Relaxed surfaces of Li5BiSn5MgO16 (C2221)

Miller indices refer to the conventional cell with roughly a = 12.4 Å, b = 12.3 Å, c = 8.7 Å. A slab's termination, or an adsorbate's site, needn't be the most stable one. Unless it was free, the lattice is the bulk crystal's, which may come from another functional.

A (001) slab (2 Bi, 10 Li, 2 Mg, 32 O and 10 Sn atoms), relaxed in r2SCAN with the first 26 atoms held:
56
Lattice="8.7474 0 0 -0.031 8.7473 0 0 0 23.2672" pbc="T T F"
O 1.153 1.069 10.41
O 7.517 3.429 10.397
Sn 7.703 5.598 10.44
Bi 5.384 3.351 10.54
O 5.568 5.425 10.45
Li 1.048 7.672 10.54
O 3.253 7.749 10.485
Sn 3.146 1.024 10.64
O 3.311 3.16 10.63
O 0.979 5.467 10.595
O 5.314 1.218 10.683
O 7.651 7.591 10.67
Li 8.73 2.152 11.61
Li 4.391 6.654 11.657
O 5.352 3.222 12.648
Sn 1.126 5.486 12.61
O 7.765 5.592 12.566
O 7.514 1.038 12.748
O 3.398 1.179 12.66
Mg 3.217 3.229 12.73
O 1.011 7.518 12.712
Sn 7.738 7.765 12.73
O 1.167 3.402 12.801
O 3.203 5.363 12.812
Sn 5.482 1.145 12.851
O 5.564 7.785 12.894
Li 0.764 6.039 7.859
O 0.938 3.088 8.076
O 1.298 7.83 8.05
O 7.771 1.215 8.2
O 3.209 5.6 8.245
O 5.288 7.476 8.165
Mg 5.258 5.52 8.331
Sn 1.044 1.06 8.396
Sn 7.694 3.221 8.354
O 5.647 3.47 8.412
O 7.719 5.291 8.372
O 3.124 0.957 8.53
Sn 3.348 7.57 8.472
Li 6.488 8.626 9.159
Li 2.263 4.319 9.343
Li 2.057 8.703 13.9
Li 6.747 4.317 14.09
Sn 0.937 3.064 14.792
O 1.249 5.256 14.807
O 7.496 7.826 14.806
O 5.329 0.914 14.901
O 3.178 3.394 14.919
Bi 3.359 5.437 14.887
Sn 5.539 7.623 14.921
Li 7.461 1.206 14.989
O 7.793 3.073 15.084
O 5.43 5.587 15.099
O 1.663 1.303 15.163
O 3.492 7.481 15.219
Li 3.541 1.544 15.447

A (001) slab (2 Bi, 10 Li, 2 Mg, 32 O and 10 Sn atoms), relaxed in r2SCAN with the first 26 atoms held:
56
Lattice="8.7474 0 0 -0.031 8.7473 0 0 0 23.2672" pbc="T T F"
O 1.153 1.069 9.141
O 7.517 3.429 9.128
O 5.568 5.425 9.181
Sn 7.703 5.598 9.171
O 3.253 7.749 9.216
Bi 5.384 3.351 9.271
O 0.979 5.467 9.325
Li 1.048 7.672 9.271
Sn 3.146 1.024 9.371
O 5.314 1.218 9.413
O 3.311 3.16 9.361
O 7.651 7.591 9.401
Li 8.73 2.152 10.341
Li 4.391 6.654 10.387
Sn 1.126 5.486 11.34
O 7.765 5.592 11.297
O 3.398 1.179 11.39
O 5.352 3.222 11.379
O 1.011 7.518 11.443
O 7.514 1.038 11.479
Mg 3.217 3.229 11.461
O 1.167 3.402 11.531
O 3.203 5.363 11.543
Sn 7.738 7.765 11.461
Sn 5.482 1.145 11.581
O 5.564 7.785 11.625
Li 0.896 5.981 6.639
O 0.949 3.082 6.811
O 1.293 7.835 6.786
O 7.765 1.233 6.927
O 5.268 7.453 6.878
O 3.148 5.609 6.98
Sn 1.038 1.06 7.128
Sn 7.704 3.24 7.083
O 5.651 3.487 7.14
O 7.77 5.293 7.11
Mg 5.203 5.506 7.06
Sn 3.335 7.585 7.201
O 3.124 0.962 7.26
Li 6.494 8.611 7.855
Li 2.24 4.305 8.094
Li 2.055 8.718 12.621
Li 6.746 4.319 12.81
Sn 0.937 3.064 13.522
O 1.254 5.251 13.54
O 7.496 7.822 13.536
O 5.325 0.913 13.631
O 3.188 3.392 13.642
Bi 3.364 5.432 13.617
Li 7.464 1.207 13.717
Sn 5.539 7.622 13.653
O 7.793 3.075 13.812
O 5.433 5.583 13.817
O 1.66 1.304 13.893
O 3.497 7.472 13.964
Li 3.535 1.547 14.182

A (001) slab (2 Bi, 10 Li, 2 Mg, 32 O and 10 Sn atoms), relaxed in r2SCAN with the first 15 atoms held:
56
Lattice="8.7474 0 0 -0.031 8.7473 0 0 0 23.2672" pbc="T T F"
Li 3.535 1.547 6.612
O 3.497 7.472 6.83
O 1.66 1.304 6.901
O 7.793 3.075 6.982
O 5.433 5.583 6.977
Li 7.464 1.207 7.077
Sn 5.539 7.622 7.142
O 5.325 0.913 7.163
O 3.188 3.392 7.152
Bi 3.364 5.432 7.177
Sn 0.937 3.064 7.272
O 1.254 5.251 7.254
O 7.496 7.822 7.258
Li 6.746 4.319 7.984
Li 2.055 8.718 8.173
Sn 5.491 1.146 9.204
O 3.212 5.383 9.25
O 5.55 7.773 9.215
O 7.512 1.051 9.275
Mg 3.237 3.25 9.305
O 1.198 3.4 9.286
O 1.01 7.507 9.284
Sn 7.741 7.777 9.309
O 3.422 1.196 9.354
O 5.364 3.215 9.386
Sn 1.114 5.465 9.429
O 7.765 5.615 9.458
Li 8.736 2.167 10.366
Li 4.375 6.641 10.429
Li 1.152 7.698 11.269
Sn 3.174 1.027 11.37
O 5.333 1.218 11.364
O 3.338 3.166 11.4
O 7.669 7.622 11.382
O 1.147 1.022 11.511
Bi 5.409 3.344 11.505
O 7.562 3.429 11.537
O 0.97 5.514 11.461
O 3.182 7.756 11.483
O 5.581 5.421 11.615
Sn 7.681 5.64 11.602
Li 2.244 4.281 12.663
Li 6.482 8.63 12.865
O 3.116 0.947 13.447
Sn 1.022 1.014 13.537
Sn 3.317 7.565 13.511
Sn 7.751 3.232 13.605
O 5.694 3.47 13.609
O 7.778 5.279 13.643
Mg 5.207 5.497 13.712
O 7.764 1.226 13.764
O 3.16 5.591 13.753
O 5.253 7.454 13.827
O 0.983 3.042 13.859
O 1.309 7.83 14.007
Li 0.887 5.992 14.057

A (001) slab with H added as an adsorbate (2 Bi, 1 H, 10 Li, 2 Mg, 32 O and 10 Sn atoms, net moment 1 μB), relaxed in r2SCAN with the first 15 atoms held:
57
Lattice="8.7474 0 0 -0.031 8.7473 0 0 0 23.2672" pbc="T T F"
Li 3.535 1.547 6.612
O 3.497 7.472 6.83
O 1.66 1.304 6.901
O 7.793 3.075 6.982
O 5.433 5.583 6.977
Li 7.464 1.207 7.077
Sn 5.539 7.622 7.142
O 5.325 0.913 7.163
O 3.188 3.392 7.152
Bi 3.364 5.432 7.177
Sn 0.937 3.064 7.272
O 1.254 5.251 7.254
O 7.496 7.822 7.258
Li 6.746 4.319 7.984
Li 2.055 8.718 8.173
Sn 5.484 1.163 9.211
O 5.566 7.772 9.216
O 7.514 1.055 9.305
Mg 3.225 3.231 9.315
O 1.186 3.406 9.286
O 3.22 5.382 9.259
O 1.021 7.511 9.273
Sn 7.75 7.783 9.289
O 3.399 1.162 9.356
O 5.328 3.207 9.367
Sn 1.13 5.468 9.429
O 7.783 5.619 9.465
Li 8.734 2.209 10.388
Li 4.43 6.65 10.447
Li 1.114 7.722 11.222
Sn 3.181 1.012 11.371
O 5.302 1.136 11.357
O 3.198 3.111 11.419
O 7.737 7.637 11.368
O 1.003 5.554 11.479
O 3.176 7.721 11.517
O 1.147 0.984 11.555
Bi 5.34 3.4 11.567
O 7.638 3.487 11.626
Sn 7.711 5.636 11.593
O 5.645 5.579 11.705
Li 6.672 0.097 12.411
Li 2.233 4.353 12.689
O 3.107 0.866 13.501
Sn 3.204 7.521 13.506
Sn 1.003 1.03 13.56
O 7.738 1.196 13.722
Sn 7.722 3.247 13.662
O 7.677 5.365 13.699
O 5.745 3.51 13.842
Mg 5.443 5.536 13.766
O 3.414 5.611 13.799
O 0.942 3.032 13.994
O 5.274 7.599 13.965
O 1.259 7.842 14.132
Li 0.416 6.244 14.313
H 5.575 8.293 14.561

A (001) slab with H added as an adsorbate (2 Bi, 1 H, 10 Li, 2 Mg, 32 O and 10 Sn atoms, net moment 1 μB), relaxed in r2SCAN with the first 15 atoms held:
57
Lattice="8.7474 0 0 -0.031 8.7473 0 0 0 23.2672" pbc="T T F"
Li 0.896 5.981 6.612
O 0.949 3.082 6.785
O 1.293 7.835 6.759
O 7.765 1.233 6.9
O 5.268 7.453 6.851
Mg 5.203 5.506 7.033
O 3.148 5.609 6.954
Sn 1.038 1.06 7.101
Sn 7.704 3.24 7.056
O 5.651 3.487 7.114
O 7.77 5.293 7.083
O 3.124 0.962 7.233
Sn 3.335 7.585 7.174
Li 6.494 8.611 7.828
Li 2.24 4.305 8.067
O 1.142 1.058 9.136
O 7.541 3.425 9.142
O 5.573 5.441 9.109
Sn 7.707 5.621 9.099
Bi 5.387 3.375 9.226
O 7.685 7.63 9.184
O 3.205 7.779 9.209
Sn 3.156 1.052 9.336
O 5.329 1.252 9.341
O 3.323 3.189 9.349
O 0.996 5.526 9.268
Li 1.182 7.642 9.307
Li -0.006 2.194 10.274
Li 4.329 6.608 10.311
O 7.738 5.699 11.193
Sn 7.755 7.824 11.211
O 1.118 3.391 11.337
Sn 1.126 5.488 11.324
O 7.53 1.054 11.434
O 3.436 1.185 11.362
O 5.353 3.23 11.354
O 0.994 7.551 11.354
O 5.607 7.8 11.364
Sn 5.504 1.183 11.481
Mg 3.193 3.281 11.522
O 3.144 5.351 11.761
Li 2.161 8.617 12.4
Li 6.551 4.308 12.831
Sn 0.76 3.118 13.321
O 0.907 5.228 13.386
Sn 5.352 7.534 13.37
O 7.485 7.728 13.422
O 5.421 0.815 13.507
O 2.842 3.12 13.579
O 1.451 1.228 13.658
Li 7.343 1.203 13.685
O 7.649 3.004 13.75
O 5.38 5.619 13.735
H 7.996 6.962 13.739
O 3.377 7.625 13.688
Li 3.452 1.285 13.972
Bi 3.135 5.443 13.982

A (001) slab with H added as an adsorbate (2 Bi, 1 H, 10 Li, 2 Mg, 32 O and 10 Sn atoms, net moment 1 μB), relaxed in r2SCAN with the first 15 atoms held:
57
Lattice="8.7474 0 0 -0.031 8.7473 0 0 0 23.2672" pbc="T T F"
Li 0.896 5.981 6.612
O 0.949 3.082 6.785
O 1.293 7.835 6.759
O 7.765 1.233 6.9
O 5.268 7.453 6.851
Mg 5.203 5.506 7.033
O 3.148 5.609 6.954
Sn 1.038 1.06 7.101
Sn 7.704 3.24 7.056
O 5.651 3.487 7.114
O 7.77 5.293 7.083
O 3.124 0.962 7.233
Sn 3.335 7.585 7.174
Li 6.494 8.611 7.828
Li 2.24 4.305 8.067
O 1.148 1.056 9.134
O 7.539 3.422 9.138
O 5.574 5.438 9.111
Sn 7.703 5.63 9.104
Bi 5.391 3.368 9.227
O 1.004 5.482 9.231
O 3.202 7.776 9.206
Sn 3.161 1.05 9.332
O 5.327 1.247 9.324
O 7.717 7.621 9.268
Li 1.146 7.678 9.332
O 3.325 3.192 9.362
Li 8.722 2.16 10.246
Li 4.402 6.663 10.253
O 7.775 5.622 11.195
Sn 1.136 5.438 11.262
Sn 7.788 7.786 11.34
O 7.553 1.051 11.396
O 3.44 1.163 11.352
O 5.357 3.205 11.354
O 1.123 3.356 11.355
O 1.042 7.481 11.369
O 5.595 7.775 11.351
Sn 5.527 1.143 11.468
Mg 3.211 3.23 11.541
O 3.102 5.287 11.821
Li 2.255 8.513 12.388
Li 6.551 4.209 12.771
Sn 0.766 2.929 13.298
O 0.82 5.189 13.407
Sn 5.497 7.518 13.387
O 7.485 7.708 13.394
O 5.387 0.839 13.484
O 1.503 1.077 13.645
O 2.788 3.071 13.601
Li 7.316 1.082 13.717
O 5.397 5.534 13.692
H 0.058 5.699 13.733
O 3.509 7.564 13.741
O 7.679 2.927 13.788
Li 3.488 1.203 13.958
Bi 3.295 5.422 13.99

A (001) slab with H added as an adsorbate (2 Bi, 1 H, 10 Li, 2 Mg, 32 O and 10 Sn atoms, net moment 1 μB), relaxed in r2SCAN with the first 15 atoms held:
57
Lattice="8.7474 0 0 -0.031 8.7473 0 0 0 23.2672" pbc="T T F"
Li 0.896 5.981 6.612
O 0.949 3.082 6.785
O 1.293 7.835 6.759
O 7.765 1.233 6.9
O 5.268 7.453 6.851
Mg 5.203 5.506 7.033
O 3.148 5.609 6.954
Sn 1.038 1.06 7.101
Sn 7.704 3.24 7.056
O 5.651 3.487 7.114
O 7.77 5.293 7.083
O 3.124 0.962 7.233
Sn 3.335 7.585 7.174
Li 6.494 8.611 7.828
Li 2.24 4.305 8.067
O 1.136 1.028 9.13
O 7.543 3.407 9.129
O 5.567 5.424 9.107
Sn 7.685 5.621 9.119
Bi 5.391 3.346 9.195
O 3.176 7.772 9.209
Sn 3.147 1.043 9.348
O 5.329 1.235 9.347
O 3.33 3.193 9.319
O 0.963 5.474 9.33
O 7.679 7.614 9.342
Li 1.15 7.641 9.441
Li 8.717 2.123 10.177
Li 4.287 6.649 10.312
O 7.674 5.558 11.233
O 1.191 3.236 11.269
O 5.37 3.248 11.3
O 3.422 1.224 11.353
Sn 1.038 5.357 11.385
Sn 7.682 7.728 11.409
O 5.521 7.809 11.366
O 7.533 1.076 11.457
Sn 5.48 1.182 11.514
Mg 3.266 3.311 11.468
O 0.923 7.408 11.495
O 3.035 5.335 11.815
Li 6.472 4.466 12.495
Li 1.871 8.403 12.727
Sn 0.69 2.797 13.149
O 7.427 2.768 13.301
O 0.859 4.765 13.44
Sn 5.332 7.533 13.405
O 7.329 7.708 13.424
O 5.321 0.856 13.525
O 3.454 3.116 13.526
H 4.386 2.949 13.73
O 5.259 5.559 13.672
Li 7.341 0.847 13.808
O 1.291 1.127 13.821
O 3.359 7.618 13.773
Li 3.287 1.102 13.879
Bi 3.134 5.408 14.028

A (001) slab with H added as an adsorbate (2 Bi, 1 H, 10 Li, 2 Mg, 32 O and 10 Sn atoms, net moment 1 μB), relaxed in r2SCAN with the first 15 atoms held:
57
Lattice="8.7474 0 0 -0.031 8.7473 0 0 0 23.2672" pbc="T T F"
Li 0.896 5.981 6.612
O 0.949 3.082 6.785
O 1.293 7.835 6.759
O 7.765 1.233 6.9
O 5.268 7.453 6.851
Mg 5.203 5.506 7.033
O 3.148 5.609 6.954
Sn 1.038 1.06 7.101
Sn 7.704 3.24 7.056
O 5.651 3.487 7.114
O 7.77 5.293 7.083
O 3.124 0.962 7.233
Sn 3.335 7.585 7.174
Li 6.494 8.611 7.828
Li 2.24 4.305 8.067
O 1.142 1.041 9.133
O 7.546 3.416 9.134
O 5.575 5.428 9.112
Sn 7.691 5.616 9.125
Bi 5.389 3.352 9.202
O 3.185 7.768 9.206
Sn 3.156 1.039 9.334
O 5.323 1.233 9.322
O 3.323 3.186 9.331
O 0.979 5.483 9.288
O 7.7 7.598 9.339
Li 1.133 7.667 9.39
Li 8.715 2.129 10.216
Li 4.333 6.64 10.295
O 3.432 1.196 11.345
O 5.381 3.228 11.302
Sn 1.102 5.41 11.323
O 7.747 5.579 11.265
O 7.539 1.043 11.389
O 1.166 3.314 11.354
O 5.545 7.783 11.394
Sn 7.74 7.766 11.415
Sn 5.515 1.162 11.477
Mg 3.245 3.253 11.475
O 0.994 7.452 11.477
O 3.126 5.336 11.689
Li 2.045 8.656 12.543
Li 6.599 4.408 12.609
Sn 0.543 2.895 13.243
Sn 5.409 7.581 13.434
O 7.382 7.808 13.445
O 5.288 0.881 13.508
O 1.073 4.905 13.486
O 7.428 2.983 13.62
O 3.674 3.246 13.564
O 1.516 1.332 13.75
H 4.636 3.222 13.684
O 5.326 5.599 13.733
Li 7.202 1.098 13.806
Bi 3.195 5.448 13.831
O 3.396 7.598 13.76
Li 3.381 1.355 14.002

A (001) slab with H added as an adsorbate (2 Bi, 1 H, 10 Li, 2 Mg, 32 O and 10 Sn atoms, net moment 1 μB), relaxed in r2SCAN with the first 15 atoms held:
57
Lattice="8.7474 0 0 -0.031 8.7473 0 0 0 23.2672" pbc="T T F"
Li 0.896 5.981 6.612
O 0.949 3.082 6.785
O 1.293 7.835 6.759
O 7.765 1.233 6.9
O 5.268 7.453 6.851
Mg 5.203 5.506 7.033
O 3.148 5.609 6.954
Sn 1.038 1.06 7.101
Sn 7.704 3.24 7.056
O 5.651 3.487 7.114
O 7.77 5.293 7.083
O 3.124 0.962 7.233
Sn 3.335 7.585 7.174
Li 6.494 8.611 7.828
Li 2.24 4.305 8.067
O 1.141 1.053 9.136
O 7.545 3.415 9.136
O 5.566 5.423 9.109
Sn 7.682 5.629 9.101
Bi 5.398 3.347 9.206
O 3.182 7.776 9.208
Sn 3.156 1.042 9.349
O 3.331 3.19 9.318
O 0.967 5.512 9.267
O 7.655 7.619 9.288
O 5.319 1.244 9.375
Li 1.125 7.688 9.365
Li 8.717 2.141 10.261
Li 4.305 6.648 10.319
O 7.71 5.604 11.213
O 5.364 3.261 11.333
O 1.137 3.368 11.325
Sn 1.081 5.466 11.307
Sn 7.686 7.775 11.348
O 3.402 1.236 11.373
Mg 3.24 3.315 11.421
O 0.95 7.502 11.4
O 5.52 7.818 11.406
O 7.522 1.063 11.453
Sn 5.496 1.202 11.562
O 3.129 5.385 11.64
Li 6.543 4.472 12.456
Li 2.004 8.602 12.523
Sn 0.943 3.029 13.294
O 1.004 5.104 13.429
O 7.412 7.729 13.399
O 3.04 3.243 13.52
Sn 5.429 7.594 13.454
Li 8.008 0.803 13.631
O 5.243 0.876 13.553
O 1.195 1.161 13.714
O 7.668 3.075 13.658
O 5.367 5.583 13.674
Bi 3.222 5.41 13.791
O 3.404 7.575 13.775
Li 3.365 1.352 13.934
H 7.462 3.545 14.474

A (001) slab with H added as an adsorbate (2 Bi, 1 H, 10 Li, 2 Mg, 32 O and 10 Sn atoms, net moment 1 μB), relaxed in r2SCAN with the first 15 atoms held:
57
Lattice="8.7474 0 0 -0.031 8.7473 0 0 0 23.2672" pbc="T T F"
Li 0.896 5.981 6.612
O 0.949 3.082 6.785
O 1.293 7.835 6.759
O 7.765 1.233 6.9
O 5.268 7.453 6.851
Mg 5.203 5.506 7.033
O 3.148 5.609 6.954
Sn 1.038 1.06 7.101
Sn 7.704 3.24 7.056
O 5.651 3.487 7.114
O 7.77 5.293 7.083
O 3.124 0.962 7.233
Sn 3.335 7.585 7.174
Li 6.494 8.611 7.828
Li 2.24 4.305 8.067
O 1.141 1.057 9.133
O 7.55 3.419 9.139
O 5.581 5.43 9.112
Sn 7.7 5.625 9.12
Bi 5.404 3.359 9.217
O 3.195 7.777 9.208
Sn 3.152 1.048 9.319
O 5.316 1.232 9.314
O 3.335 3.184 9.327
O 0.99 5.482 9.262
O 7.703 7.613 9.302
Li 1.136 7.676 9.349
Li 8.729 2.159 10.273
Li 4.349 6.612 10.3
O 7.772 5.617 11.244
O 3.418 1.181 11.346
O 5.369 3.199 11.331
Sn 1.132 5.446 11.299
Sn 5.503 1.129 11.444
O 7.523 1.055 11.387
O 1.175 3.337 11.364
Mg 3.249 3.269 11.448
O 1.031 7.497 11.386
O 5.574 7.764 11.394
Sn 7.774 7.786 11.375
O 3.186 5.348 11.626
Li 2.288 8.537 12.327
Li 6.713 4.299 12.799
Sn 0.91 3.034 13.348
O 1.078 5.171 13.414
Sn 5.491 7.564 13.439
O 7.463 7.855 13.43
O 5.335 0.885 13.476
O 2.983 3.199 13.55
Li 7.259 1.204 13.616
O 1.502 1.052 13.674
O 5.41 5.564 13.708
O 3.479 7.57 13.73
O 7.811 2.958 13.797
Bi 3.253 5.402 13.774
Li 3.51 1.361 13.919
H 0.849 0.448 14.048

A (001) slab (2 Bi, 10 Li, 2 Mg, 32 O and 10 Sn atoms), relaxed in r2SCAN with the first 15 atoms held:
56
Lattice="8.7474 0 0 -0.031 8.7473 0 0 0 23.2672" pbc="T T F"
Li 0.896 5.981 6.612
O 0.949 3.082 6.785
O 1.293 7.835 6.759
O 7.765 1.233 6.9
O 5.268 7.453 6.851
Mg 5.203 5.506 7.033
O 3.148 5.609 6.954
Sn 1.038 1.06 7.101
Sn 7.704 3.24 7.056
O 5.651 3.487 7.114
O 7.77 5.293 7.083
O 3.124 0.962 7.233
Sn 3.335 7.585 7.174
Li 6.494 8.611 7.828
Li 2.24 4.305 8.067
O 1.142 1.059 9.139
O 7.554 3.42 9.142
O 5.58 5.426 9.109
Sn 7.687 5.632 9.115
Bi 5.408 3.348 9.215
O 3.19 7.773 9.202
Sn 3.159 1.038 9.324
O 5.325 1.227 9.334
O 3.337 3.176 9.306
O 0.973 5.5 9.255
O 7.678 7.615 9.328
Li 1.129 7.704 9.38
Li 8.732 2.162 10.307
Li 4.355 6.644 10.266
O 3.419 1.199 11.343
O 5.364 3.216 11.329
Sn 1.109 5.457 11.284
O 7.763 5.608 11.254
O 7.509 1.048 11.424
Mg 3.238 3.252 11.402
O 1.198 3.387 11.404
O 1.013 7.503 11.423
O 5.543 7.772 11.448
Sn 7.748 7.778 11.402
Sn 5.489 1.145 11.491
O 3.204 5.38 11.466
Li 2.063 8.677 12.574
Li 6.736 4.312 12.717
Sn 0.935 3.021 13.407
O 5.317 0.89 13.535
O 1.236 5.211 13.46
Bi 3.341 5.422 13.54
Sn 5.501 7.604 13.502
O 7.457 7.807 13.451
O 3.182 3.381 13.555
Li 7.414 1.211 13.657
O 7.794 3.063 13.703
O 5.406 5.575 13.726
O 1.655 1.275 13.815
O 3.466 7.466 13.852
Li 3.533 1.531 14.071
